Relaxed structures from a DFT study of N on O's site in amorphous In-Ga oxide (In:Ga = 1:1)

They can include metastable forms and reference structures, such as a clean host or a free molecule. Learned potentials proposed many of the starting structures, and made any amorphous part.

A periodic cell (Ga36In36NO107, charge +1), relaxed in r2SCAN:
180
Lattice="13.2129 0 0 0 13.2129 0 0 0 13.2129" pbc="T T T"
O 11.824 11.589 0.044
O 5.706 0.256 0.063
O 2.859 7.958 0.083
O 1.999 11.035 0.108
O 12.809 3.384 0.214
Ga 13.14 5.167 0.181
In 8.222 8.354 0.228
O 8.793 11.989 0.26
In 4.636 2.165 0.444
Ga 12.617 -0.001 0.58
O 2.74 0.983 0.576
O 6.269 3.663 0.57
O 11.111 1.083 0.95
Ga 2.831 6.329 0.916
In 0.042 10.204 0.916
O 10.129 7.672 0.953
O 6.754 7.162 1.143
In 3.251 9.679 1.218
In 10.004 5.588 1.308
O 1.199 5.699 1.472
Ga 2.393 12.544 1.478
O 3.506 3.568 1.637
Ga 6.585 0.175 1.66
O 8.173 1.236 1.756
O 4.442 6.089 1.875
Ga 8.574 11.301 1.927
O 0.511 12.209 1.896
O 0.172 1.442 2.074
In 11.826 2.813 2.06
O 8.688 9.504 2.082
O 3.839 11.577 2.095
In 1.997 2.384 2.308
O 8.307 4.959 2.326
O 1.427 9.285 2.303
In 7.275 3.175 2.382
O 5.544 1.499 2.479
O 11.494 4.807 2.527
Ga 5.59 7.475 2.526
O 4.733 9.042 2.533
O 11.897 9.53 2.555
O 6.912 11.89 2.638
Ga 10.214 8.609 2.72
O 9.852 12.143 2.995
Ga 4.159 4.442 3.18
O 2.517 0.479 3.272
Ga 1.059 5.357 3.3
O 9.847 6.976 3.479
In 9.229 0.811 3.64
O 0.646 3.59 3.567
In 5.072 10.809 3.61
O 5.923 4.245 3.69
In 0.461 0.318 3.795
O 10.864 2.079 3.814
O 2.82 5.533 3.887
In 11.337 11.093 3.902
In 0.509 8.64 4.006
In 8.049 5.99 4.091
O 0.002 6.599 4.098
In 4.382 1.029 4.171
O 8.218 2.601 4.247
O 6.35 7.205 4.176
O 3.424 2.892 4.269
In 11.309 5.9 4.527
N 10.473 9.399 4.777
O 6.601 10.009 4.854
O 12.752 12.114 4.91
O 2.295 7.73 5.128
O 5.26 12.577 5.096
Ga 10.239 3.14 5.234
O 9.505 4.887 5.2
O 11.704 8.619 5.204
O 3.761 10.492 5.303
Ga 0.352 3.273 5.491
In 6.731 3.405 5.47
O 8.724 13.147 5.472
O 0.315 1.446 5.562
O 11.915 4.134 5.624
Ga 6.522 8.365 5.654
O 0.957 9.957 5.728
In 7.19 11.834 5.747
Ga 2.728 6.029 5.771
Ga 2.667 9.255 6.012
O 5.129 2.123 6.062
Ga 3.527 3.266 6.12
O 1.806 4.279 6.095
O 8.296 7.853 6.066
O 4.356 4.989 6.276
O 7.17 5.328 6.274
Ga 9.307 9.404 6.281
Ga 0.687 11.647 6.366
O 10.385 1.882 6.649
Ga 4.144 11.842 6.59
O 2.329 12.545 6.671
O 11.142 6.578 6.887
O 7.54 2.245 7.016
O 5.461 7.73 7.087
Ga 11.875 8.263 7.113
O 8.207 10.601 7.054
Ga 8.946 0.707 7.222
In 9.012 6.207 7.203
Ga 5.676 5.87 7.261
In 12.266 1.124 7.351
Ga 5.911 1.224 7.63
O 2.431 6.271 7.608
O 13.158 3.051 7.694
O 10.572 9.456 7.678
O 5.22 10.718 7.663
O 12.931 12.358 7.722
O 7.177 12.996 7.735
O 4.44 0.109 7.825
O 2.948 2.533 7.766
O 2.941 8.986 7.809
In 11.741 4.603 7.865
Ga 2.695 0.677 8.042
O 9.708 4.44 8.016
O 0.044 8.598 8.199
O 10.19 12.793 8.228
In 1.711 4.261 8.349
Ga 1.65 7.697 8.402
Ga 4.706 9.105 8.479
In 8.032 3.422 8.65
Ga 10.332 11.016 8.726
O 6.243 4.982 8.836
O 0.124 5.594 8.797
In 6.997 11.085 8.855
O 8.87 1.552 9.146
O 8.276 6.938 9.058
O 6.117 2.127 9.336
O 1.773 0.398 9.557
O 12.137 1.066 9.596
O 6.314 9.16 9.555
O 8.864 10.545 9.752
O 3.161 4.773 9.906
In 0.03 12.44 9.875
Ga 10.366 0.822 9.952
In 4.945 3.702 10.091
O 11.594 10.964 10.135
O 1.449 7.618 10.236
O 3.875 9.172 10.311
O 1.085 10.715 10.31
Ga 7.506 5.845 10.378
In 8.45 8.593 10.412
In 12.968 9.132 10.432
In 7.428 0.711 10.458
O 8.532 4.204 10.543
O 11.73 4.347 10.544
Ga 12.839 5.923 10.541
O 11.75 7.4 10.646
O 6.398 12.2 10.606
O 1.363 2.848 10.966
O 9.475 12.967 11.157
In 3.158 7.267 11.287
In 2.812 10.754 11.349
Ga 10.177 3.999 11.423
Ga 5.589 9.106 11.388
O 3.652 12.659 11.352
O 10.527 2.14 11.491
In 12.634 2.401 11.48
O 6.28 4.717 11.456
In 2.333 1.033 11.566
Ga 2.424 4.22 11.557
O 5.22 7.283 11.631
O 3.896 2.709 11.732
O 0.92 5.46 11.832
O 8.167 6.871 11.761
O 9.936 9.068 11.964
O 7.265 9.504 12.04
In 10.191 11.131 11.973
O 0.234 0.477 12.127
O 7.722 1.828 12.145
Ga 5.268 12.15 12.078
Ga 7.582 3.63 12.367
Ga 11.27 7.804 12.522
O 4.704 10.415 12.513
O 3.456 5.412 12.607
O 12.791 8.868 12.603
O 9.268 4.157 13.048
O 11.564 5.968 12.978
In 9.375 0.845 13.093
In 5.635 5.841 13.146

A periodic cell (Ga36In36NO107, charge +1), relaxed in HSE06:
180
Lattice="13.2129 0 0 0 13.2129 0 0 0 13.2129" pbc="T T T"
O 5.703 0.276 0.053
O 2.842 7.949 0.135
O 2.01 11.007 0.125
O 11.829 11.597 0.052
O 12.787 3.389 0.23
Ga 13.156 5.158 0.18
In 8.213 8.356 0.224
O 8.819 11.986 0.267
In 4.625 2.17 0.443
Ga 12.622 0.004 0.574
O 2.744 0.979 0.582
O 6.268 3.65 0.572
O 11.113 1.084 0.938
Ga 2.848 6.293 0.913
O 10.093 7.66 0.948
In 0.023 10.218 0.933
O 6.742 7.172 1.126
In 10.003 5.58 1.289
In 3.196 9.657 1.285
O 1.22 5.674 1.473
Ga 2.399 12.54 1.468
O 3.498 3.558 1.647
Ga 6.578 0.186 1.65
O 8.165 1.238 1.753
O 4.458 6.073 1.861
Ga 8.563 11.304 1.929
O 0.525 12.232 1.874
O 0.168 1.454 2.101
In 11.813 2.797 2.058
O 8.686 9.509 2.074
O 3.804 11.548 2.129
In 1.994 2.378 2.31
O 8.309 4.963 2.321
O 1.376 9.303 2.34
In 7.267 3.186 2.382
O 5.531 1.493 2.475
O 11.447 4.772 2.53
Ga 5.592 7.466 2.52
O 4.716 9.024 2.55
O 11.855 9.559 2.544
O 6.893 11.888 2.607
Ga 10.204 8.612 2.713
O 9.824 12.147 3.014
Ga 4.163 4.428 3.186
O 2.523 0.495 3.278
Ga 1.087 5.367 3.305
O 9.862 6.988 3.494
In 9.203 0.815 3.64
O 0.67 3.605 3.567
In 5.069 10.797 3.612
O 5.921 4.234 3.696
In 0.478 0.309 3.79
O 10.832 2.076 3.801
O 2.843 5.54 3.894
In 11.307 11.097 3.903
In 0.499 8.638 4.044
In 8.076 5.989 4.082
O 13.204 6.6 4.067
In 4.39 1.035 4.169
O 8.187 2.593 4.23
O 6.389 7.207 4.156
O 3.44 2.89 4.28
In 11.313 5.862 4.475
N 10.499 9.405 4.799
O 6.589 10.013 4.857
O 12.786 12.075 4.856
O 2.286 7.723 5.14
O 5.255 12.579 5.088
Ga 10.252 3.13 5.23
O 9.514 4.872 5.186
O 11.72 8.668 5.224
O 3.771 10.484 5.312
O 0.288 1.444 5.541
Ga 0.365 3.268 5.474
In 6.744 3.405 5.471
O 8.7 13.151 5.465
O 11.924 4.131 5.602
Ga 6.537 8.359 5.646
O 0.973 9.948 5.749
In 7.18 11.834 5.748
Ga 2.731 6.026 5.783
Ga 2.679 9.247 6.015
O 5.147 2.137 6.066
Ga 3.54 3.269 6.123
O 1.81 4.28 6.082
O 8.306 7.857 6.071
O 4.351 4.998 6.309
O 7.184 5.32 6.275
Ga 9.312 9.409 6.285
Ga 0.691 11.648 6.344
O 10.388 1.87 6.642
Ga 4.146 11.845 6.586
O 2.33 12.534 6.673
O 11.143 6.588 6.876
O 7.552 2.249 7.02
O 8.192 10.598 7.037
O 5.482 7.727 7.08
Ga 11.872 8.269 7.122
Ga 8.946 0.692 7.216
In 9.021 6.219 7.205
In 12.272 1.144 7.348
Ga 5.698 5.872 7.265
Ga 5.917 1.228 7.63
O 2.377 6.263 7.606
O 2.91 2.516 7.726
O 13.148 3.063 7.669
O 10.568 9.457 7.682
O 5.212 10.732 7.676
O 12.928 12.377 7.684
O 7.174 12.996 7.722
O 4.439 0.122 7.806
In 11.752 4.63 7.808
O 2.958 8.958 7.807
Ga 2.694 0.672 8.035
O 9.729 4.457 8.012
O 0.038 8.58 8.218
O 10.171 12.773 8.232
In 1.703 4.259 8.325
Ga 1.653 7.702 8.416
Ga 4.704 9.124 8.493
In 8.068 3.415 8.634
Ga 10.324 11.003 8.74
O 6.267 4.989 8.845
O 0.103 5.554 8.824
In 6.996 11.092 8.849
O 8.88 1.543 9.146
O 8.301 6.947 9.057
O 6.126 2.132 9.332
O 1.772 0.393 9.55
O 12.139 1.039 9.583
O 6.3 9.178 9.562
O 8.845 10.524 9.731
In 0.039 12.424 9.819
Ga 10.373 0.789 9.944
O 3.166 4.697 9.863
In 4.97 3.7 10.101
O 11.599 10.96 10.128
O 1.466 7.629 10.247
O 3.86 9.204 10.322
O 1.08 10.722 10.339
Ga 7.529 5.835 10.357
In 8.441 8.595 10.421
In 12.979 9.128 10.45
In 7.441 0.73 10.454
O 8.531 4.191 10.524
O 11.732 4.33 10.62
Ga 12.818 5.896 10.56
O 6.401 12.236 10.584
O 11.774 7.398 10.675
O 1.359 2.836 11.018
O 9.488 12.946 11.161
In 3.142 7.336 11.337
Ga 10.157 3.951 11.414
Ga 5.588 9.137 11.393
In 2.812 10.777 11.369
O 3.636 12.677 11.358
O 10.535 2.111 11.484
In 12.63 2.398 11.509
Ga 2.434 4.223 11.529
O 6.292 4.724 11.464
In 2.32 1.038 11.568
O 3.907 2.716 11.735
O 8.137 6.881 11.742
O 5.189 7.326 11.656
O 0.924 5.449 11.829
O 9.941 9.074 11.962
O 7.272 9.501 12.041
In 10.215 11.127 11.989
O 0.238 0.497 12.147
O 7.752 1.83 12.137
Ga 5.269 12.182 12.053
Ga 7.573 3.626 12.381
Ga 11.277 7.814 12.536
O 4.721 10.456 12.487
O 3.461 5.428 12.575
O 12.78 8.899 12.614
O 9.26 4.17 13.029
O 11.6 6.006 13.036
In 9.38 0.824 13.092
In 5.639 5.868 13.12

A periodic cell (Ga36In36NO107, net moment 1 μB), relaxed in r2SCAN:
180
Lattice="13.2129 0 0 0 13.2129 0 0 0 13.2129" pbc="T T T"
O 11.86 11.628 0.02
O 2.747 7.87 0.128
O 1.961 11.007 0.124
O 5.79 0.182 0.2
O 12.838 3.415 0.233
Ga 13.175 5.192 0.197
In 8.109 8.44 0.186
O 8.911 12.104 0.266
In 4.692 2.099 0.504
Ga 12.631 0.031 0.589
O 2.78 0.934 0.632
O 6.324 3.63 0.586
O 11.165 1.181 0.828
O 9.984 7.588 0.799
Ga 2.873 6.244 0.957
In 13.185 10.217 0.973
In 10.011 5.516 1.199
O 6.678 7.287 1.192
In 3.16 9.609 1.186
O 1.227 5.656 1.503
Ga 2.379 12.507 1.519
Ga 6.778 0.238 1.733
O 8.298 1.397 1.723
O 3.518 3.499 1.651
O 4.488 6.002 1.889
O 8.784 9.65 1.904
O 0.508 12.197 1.889
Ga 9.016 11.459 1.966
O 0.183 1.417 2.062
In 11.874 2.838 2.065
O 3.798 11.48 2.132
O 8.315 5.115 2.32
In 2.035 2.302 2.393
In 7.392 3.26 2.393
Ga 10.216 8.577 2.379
O 1.343 9.321 2.371
O 5.62 1.46 2.55
O 11.46 4.851 2.517
O 11.729 9.578 2.513
Ga 5.529 7.449 2.629
O 4.391 8.832 2.654
O 7.472 12.19 2.855
O 10.357 12.286 2.949
Ga 4.192 4.373 3.177
O 2.481 0.385 3.328
Ga 1.091 5.31 3.323
O 0.634 3.55 3.549
O 9.903 7.259 3.582
In 9.326 0.767 3.662
O 5.954 4.201 3.675
In 0.326 0.221 3.759
O 10.911 2.119 3.787
In 4.651 10.597 3.767
O 2.858 5.481 3.893
In 8.12 6.189 4.096
O 0.067 6.567 4.117
In 4.41 0.925 4.192
In 0.652 8.615 4.16
In 11.305 10.765 4.229
O 8.345 2.664 4.27
O 3.447 2.811 4.256
O 6.29 7.136 4.269
O 6.445 9.81 4.422
In 11.337 5.989 4.494
N 9.333 10.474 4.867
In 7.402 11.571 5.033
O 12.793 11.986 4.954
O 9.529 4.999 5.148
O 5.238 12.42 5.07
Ga 10.197 3.189 5.165
O 2.356 7.676 5.234
O 12.026 8.902 5.181
In 6.766 3.42 5.447
O 0.239 1.399 5.52
Ga 0.327 3.227 5.475
O 8.582 13.198 5.495
O 11.918 4.168 5.58
Ga 6.479 8.49 5.72
O 3.936 10.259 5.659
Ga 2.755 5.939 5.786
O 1.175 10.011 5.837
O 5.177 2.093 6.028
O 8.298 7.846 5.992
Ga 3.562 3.207 6.11
O 1.83 4.18 6.057
O 4.39 4.942 6.288
Ga 2.699 9.114 6.282
O 7.212 5.276 6.375
Ga 9.036 9.503 6.441
Ga 0.786 11.687 6.388
O 10.367 1.897 6.567
Ga 4.221 11.827 6.698
O 2.428 12.593 6.668
O 11.17 6.692 6.77
Ga 11.892 8.421 6.949
O 7.387 10.252 6.879
O 7.567 2.262 7.001
O 5.424 7.742 7.104
Ga 8.932 0.724 7.215
In 9.056 6.263 7.182
In 12.214 1.101 7.317
Ga 5.695 5.895 7.26
Ga 5.989 1.253 7.629
O 2.39 6.131 7.614
O 10.513 9.591 7.558
O 13.145 3.057 7.656
In 11.787 4.685 7.747
O 13.021 12.394 7.745
O 4.537 0.152 7.834
O 2.989 2.508 7.777
O 9.771 4.504 7.996
O 2.861 8.729 8.037
Ga 2.774 0.662 8.072
O 4.837 10.789 8.113
O 10.265 12.829 8.132
O 7.285 13.101 8.079
O 13.183 8.547 8.217
In 1.711 4.169 8.359
Ga 1.463 7.452 8.452
In 8.068 3.484 8.604
Ga 4.595 9.036 8.647
Ga 10.361 11.086 8.735
O 0.144 5.613 8.798
In 6.813 11.096 8.806
O 6.226 5.09 8.9
O 8.321 6.992 9.035
O 8.993 1.665 9.106
O 6.167 2.222 9.307
O 8.771 10.537 9.482
O 1.88 0.359 9.6
O 12.194 1.083 9.587
O 6.233 9.092 9.624
Ga 10.422 0.885 9.935
O 3.159 4.74 9.928
In 0.081 12.475 9.884
In 4.965 3.717 10.116
O 11.595 10.979 10.125
In 7.481 0.647 10.281
Ga 7.47 5.896 10.333
O 1.34 7.531 10.301
O 1.082 10.727 10.338
In 8.38 8.671 10.365
In 12.958 9.147 10.418
O 8.536 4.274 10.496
O 3.787 9.13 10.472
O 11.782 4.364 10.591
Ga 12.873 5.948 10.567
O 11.726 7.397 10.63
O 6.431 12.165 10.683
O 1.391 2.827 10.959
O 9.519 12.959 11.064
Ga 10.173 4.01 11.339
In 3.089 7.228 11.347
O 10.55 2.166 11.45
In 2.814 10.801 11.384
In 12.662 2.423 11.526
O 6.288 4.725 11.483
Ga 5.535 9.094 11.461
O 3.717 12.663 11.461
In 2.381 1.028 11.61
Ga 2.455 4.179 11.589
O 8.055 6.947 11.731
O 5.162 7.285 11.731
O 3.933 2.675 11.78
O 0.954 5.431 11.85
O 9.897 9.133 11.895
O 7.717 1.799 12.011
O 7.225 9.613 12.007
In 10.246 11.182 11.988
O 0.277 0.492 12.131
Ga 5.346 12.115 12.163
Ga 7.561 3.585 12.316
Ga 11.218 7.82 12.44
O 3.482 5.362 12.632
O 12.709 8.915 12.608
O 4.689 10.4 12.613
In 9.4 0.936 13.017
O 9.262 4.12 12.985
O 11.613 6.015 12.99
In 5.681 5.844 13.187

A periodic cell (Ga36In36NO107, net moment 1 μB), relaxed in HSE06:
180
Lattice="13.2129 0 0 0 13.2129 0 0 0 13.2129" pbc="T T T"
O 11.856 11.632 0.024
O 5.785 0.2 0.202
Ga 13.193 5.186 0.193
O 2.747 7.87 0.178
In 8.115 8.43 0.167
O 1.967 10.982 0.161
O 12.818 3.424 0.257
O 8.92 12.082 0.276
In 4.682 2.097 0.5
Ga 12.627 0.032 0.594
O 2.784 0.928 0.647
O 6.32 3.594 0.591
O 11.16 1.183 0.84
O 9.964 7.567 0.798
Ga 2.882 6.213 0.942
In 13.162 10.229 0.988
O 6.693 7.256 1.146
In 10.033 5.496 1.17
In 3.106 9.59 1.269
O 1.246 5.635 1.5
Ga 2.381 12.506 1.53
Ga 6.754 0.218 1.747
O 3.512 3.49 1.657
O 8.283 1.357 1.751
O 4.5 5.988 1.855
O 8.755 9.623 1.896
O 0.509 12.209 1.884
Ga 8.966 11.435 1.979
O 0.181 1.42 2.09
In 11.876 2.832 2.078
O 3.764 11.455 2.173
O 8.339 5.056 2.278
In 2.035 2.294 2.388
In 7.376 3.227 2.392
Ga 10.191 8.566 2.37
O 1.298 9.324 2.41
O 11.432 4.832 2.526
O 11.682 9.591 2.489
O 5.609 1.448 2.556
Ga 5.543 7.428 2.566
O 4.46 8.848 2.641
O 7.388 12.116 2.839
O 10.297 12.277 2.96
Ga 4.198 4.353 3.179
O 2.486 0.399 3.336
Ga 1.117 5.311 3.323
O 0.656 3.557 3.545
O 9.907 7.248 3.581
In 9.332 0.778 3.665
O 5.958 4.18 3.675
In 0.352 0.22 3.767
O 10.899 2.124 3.787
In 4.701 10.605 3.772
O 2.883 5.485 3.889
In 8.166 6.123 4.025
O 0.078 6.559 4.108
In 4.416 0.932 4.196
O 6.359 7.089 4.176
In 0.656 8.604 4.202
In 11.304 10.763 4.205
O 8.344 2.678 4.267
O 3.459 2.808 4.261
In 11.348 5.98 4.471
O 6.425 9.801 4.551
N 9.341 10.445 4.832
O 12.834 11.943 4.902
O 9.539 5 5.144
In 7.427 11.574 5.062
O 5.246 12.435 5.06
Ga 10.199 3.186 5.166
O 2.384 7.684 5.223
O 12.027 8.903 5.173
In 6.778 3.415 5.449
O 8.573 0.015 5.479
O 0.213 1.404 5.508
Ga 0.329 3.229 5.46
O 11.92 4.173 5.561
Ga 6.472 8.334 5.636
O 3.839 10.336 5.602
Ga 2.758 5.943 5.785
O 1.136 9.961 5.922
O 5.188 2.112 6.035
O 1.829 4.189 6.033
O 8.283 7.875 6.031
Ga 3.564 3.211 6.107
O 4.373 4.946 6.314
Ga 2.715 9.121 6.277
O 7.215 5.257 6.388
Ga 9.036 9.527 6.441
Ga 0.785 11.673 6.377
O 10.369 1.895 6.573
Ga 4.218 11.852 6.671
O 2.412 12.591 6.676
O 11.17 6.702 6.753
Ga 11.895 8.432 6.946
O 7.562 10.489 6.94
O 7.573 2.274 7.008
O 5.437 7.7 7.045
Ga 8.927 0.714 7.216
In 9.055 6.275 7.169
In 12.22 1.13 7.319
Ga 5.701 5.873 7.276
O 10.521 9.601 7.547
Ga 5.985 1.272 7.643
O 13.134 3.078 7.631
O 2.322 6.138 7.592
O 2.939 2.496 7.733
In 11.795 4.719 7.702
O 13.008 12.413 7.705
O 4.525 0.172 7.812
O 9.791 4.53 7.984
O 2.899 8.71 8.024
O 4.887 10.803 8.047
Ga 2.761 0.663 8.066
O 7.283 13.149 8.109
O 13.169 8.529 8.236
O 10.237 12.814 8.154
In 1.698 4.177 8.323
Ga 1.469 7.474 8.464
In 8.113 3.477 8.584
Ga 4.576 9.112 8.686
Ga 10.344 11.069 8.745
O 0.121 5.584 8.824
In 6.842 11.131 8.821
O 6.224 5.103 8.921
O 8.338 6.998 9.024
O 9.014 1.67 9.119
O 6.169 2.238 9.313
O 8.78 10.524 9.539
O 1.872 0.362 9.598
O 12.197 1.056 9.574
O 6.215 9.127 9.623
In 0.086 12.457 9.826
Ga 10.429 0.846 9.931
O 3.155 4.663 9.877
In 4.978 3.715 10.132
O 11.604 10.97 10.113
In 7.492 0.678 10.28
Ga 7.492 5.883 10.305
O 1.367 7.556 10.304
In 8.373 8.663 10.368
In 12.965 9.15 10.43
O 1.079 10.739 10.369
O 8.534 4.264 10.467
O 3.77 9.193 10.486
Ga 12.841 5.918 10.579
O 11.775 4.346 10.66
O 11.751 7.4 10.656
O 6.426 12.211 10.673
O 1.376 2.818 11.021
O 9.53 12.943 11.08
Ga 10.149 3.954 11.32
In 3.071 7.309 11.389
In 2.801 10.832 11.432
O 10.562 2.131 11.453
O 6.303 4.717 11.495
Ga 5.535 9.136 11.468
O 3.695 12.686 11.474
In 2.362 1.037 11.617
In 12.653 2.415 11.569
Ga 2.453 4.19 11.553
O 8.022 6.953 11.699
O 5.127 7.334 11.737
O 3.934 2.683 11.785
O 0.952 5.432 11.84
O 9.903 9.124 11.909
O 7.754 1.798 12.017
O 7.234 9.602 12.004
In 10.251 11.168 11.992
Ga 5.34 12.152 12.149
O 0.279 0.511 12.166
Ga 7.554 3.573 12.343
Ga 11.236 7.831 12.456
O 3.478 5.387 12.588
O 12.713 8.94 12.617
O 4.705 10.445 12.598
In 9.405 0.897 13.028
O 9.258 4.131 12.957
O 11.652 6.052 13.038
In 5.673 5.867 13.135

A periodic cell (Ga36In36NO107, charge -1), relaxed in r2SCAN:
180
Lattice="13.2129 0 0 0 13.2129 0 0 0 13.2129" pbc="T T T"
O 11.836 11.56 0.022
O 13.059 3.237 0.128
O 2.824 7.882 0.114
O 1.956 10.979 0.138
O 5.783 0.187 0.175
In 8.24 8.38 0.197
O 8.876 12.115 0.192
Ga 12.964 5.067 0.285
In 4.681 2.093 0.486
O 2.755 0.919 0.597
O 6.306 3.62 0.553
Ga 12.636 13.178 0.557
O 11.155 1.101 0.827
O 10.122 7.569 0.751
Ga 2.833 6.235 0.917
In 13.099 10.138 1.044
O 6.74 7.224 1.172
In 9.965 5.608 1.292
In 3.122 9.588 1.25
O 1.216 5.605 1.434
Ga 2.358 12.477 1.478
O 3.516 3.496 1.64
Ga 6.712 0.19 1.75
O 8.238 1.35 1.748
O 8.851 9.652 1.817
In 11.887 2.782 1.936
O 11.796 4.86 1.899
O 4.463 6.013 1.864
Ga 8.926 11.47 1.882
O 0.487 12.157 1.897
O 0.172 1.364 2.061
O 3.774 11.475 2.128
In 1.996 2.319 2.31
In 7.315 3.242 2.382
O 8.337 5.032 2.394
O 1.312 9.256 2.379
O 5.587 1.451 2.534
Ga 5.551 7.435 2.563
O 4.504 8.885 2.628
O 11.777 9.611 2.801
O 7.308 12.01 2.766
O 10.192 12.396 2.913
Ga 10.017 8.873 3.039
Ga 4.14 4.379 3.187
Ga 1.026 5.288 3.248
O 2.486 0.408 3.281
O 0.619 3.524 3.544
O 9.91 7.105 3.469
In 9.312 0.941 3.666
O 10.857 2.342 3.703
O 5.898 4.189 3.674
In 0.421 0.256 3.791
In 4.703 10.646 3.769
O 2.797 5.483 3.881
O 13.169 6.534 3.936
In 8.122 6.101 4.137
In 0.437 8.595 4.119
In 4.382 0.936 4.189
O 6.316 7.114 4.205
In 11.218 11.105 4.247
O 8.285 2.742 4.266
O 3.411 2.811 4.26
N 9.464 10.075 4.549
O 6.38 9.812 4.652
In 11.359 6.307 4.904
In 7.665 11.425 4.937
O 12.788 12.086 5.005
O 5.193 12.429 5.027
Ga 10.278 3.317 5.219
O 9.595 5.085 5.215
O 2.181 7.655 5.247
O 8.556 0.006 5.391
O 11.925 8.38 5.36
O 0.192 1.443 5.524
Ga 0.288 3.272 5.491
In 6.713 3.397 5.464
O 3.641 10.366 5.513
O 11.943 4.281 5.648
Ga 6.498 8.32 5.682
Ga 2.702 5.94 5.778
O 0.922 9.955 5.891
O 5.138 2.07 6.044
O 8.314 7.8 6.029
Ga 3.527 3.199 6.107
O 1.803 4.194 6.089
O 4.377 4.917 6.241
Ga 2.543 9.133 6.231
O 7.171 5.294 6.301
Ga 9.232 9.432 6.288
Ga 0.758 11.671 6.445
O 10.355 1.894 6.47
Ga 4.208 11.823 6.607
O 2.39 12.592 6.664
O 7.84 10.482 6.878
O 7.535 2.25 7.023
Ga 8.922 0.705 7.147
O 5.453 7.689 7.108
O 11.107 6.619 7.167
Ga 11.92 8.326 7.194
In 12.152 1.068 7.317
Ga 5.657 5.83 7.262
In 8.985 6.196 7.263
Ga 5.968 1.225 7.64
O 2.5 6.135 7.634
O 10.588 9.601 7.554
O 13.11 3.033 7.693
O 4.517 0.103 7.836
O 2.974 2.491 7.777
O 5.025 10.703 7.844
O 13.033 12.41 7.8
O 9.68 4.371 7.918
O 10.294 12.784 7.87
In 11.733 4.604 8.022
O 2.885 8.771 7.978
Ga 2.756 0.641 8.069
O 7.299 13.118 8.081
O 0.069 8.565 8.33
In 1.713 4.151 8.383
Ga 1.545 7.427 8.499
Ga 4.64 9.05 8.575
In 8.027 3.435 8.697
In 6.926 11.086 8.715
Ga 10.375 11.134 8.675
O 0.242 5.654 8.807
O 6.24 5.011 8.869
O 9.021 1.635 9.09
O 8.27 6.986 9.065
O 6.152 2.185 9.343
O 1.866 0.338 9.599
O 12.155 1.103 9.603
O 6.29 9.142 9.58
O 8.847 10.614 9.588
O 3.174 4.769 9.942
In 0.058 12.474 9.943
Ga 10.424 1.141 10.107
In 4.949 3.7 10.141
O 11.605 11.019 10.101
In 7.512 0.6 10.272
O 11.744 4.364 10.3
Ga 7.513 5.881 10.386
O 1.432 7.528 10.352
In 8.409 8.688 10.365
O 3.86 9.153 10.412
O 1.098 10.731 10.396
In 13.017 9.136 10.5
O 8.631 4.308 10.57
Ga 12.883 5.931 10.575
O 11.771 7.416 10.595
O 6.448 12.128 10.645
O 1.429 2.843 10.797
O 9.576 13.057 11.082
In 3.193 7.246 11.328
In 12.727 2.423 11.425
Ga 5.597 9.117 11.433
In 2.845 10.777 11.416
O 3.726 12.658 11.436
Ga 10.312 4.288 11.535
O 6.311 4.718 11.464
In 2.396 1.031 11.574
O 10.602 2.346 11.565
Ga 2.378 4.226 11.577
O 8.158 6.929 11.744
O 5.25 7.283 11.689
O 3.904 2.671 11.784
O 9.942 9.141 11.831
O 0.846 5.379 11.917
In 10.223 11.195 11.909
O 7.727 1.798 11.984
O 7.279 9.558 12.035
O 0.276 0.443 12.079
Ga 5.363 12.121 12.126
Ga 7.618 3.59 12.303
Ga 11.168 7.762 12.399
O 3.481 5.373 12.595
O 11.383 5.696 12.574
O 4.725 10.406 12.575
O 12.713 8.795 12.673
In 9.37 0.961 13.048
O 9.22 4.106 13.114
In 5.679 5.822 13.177
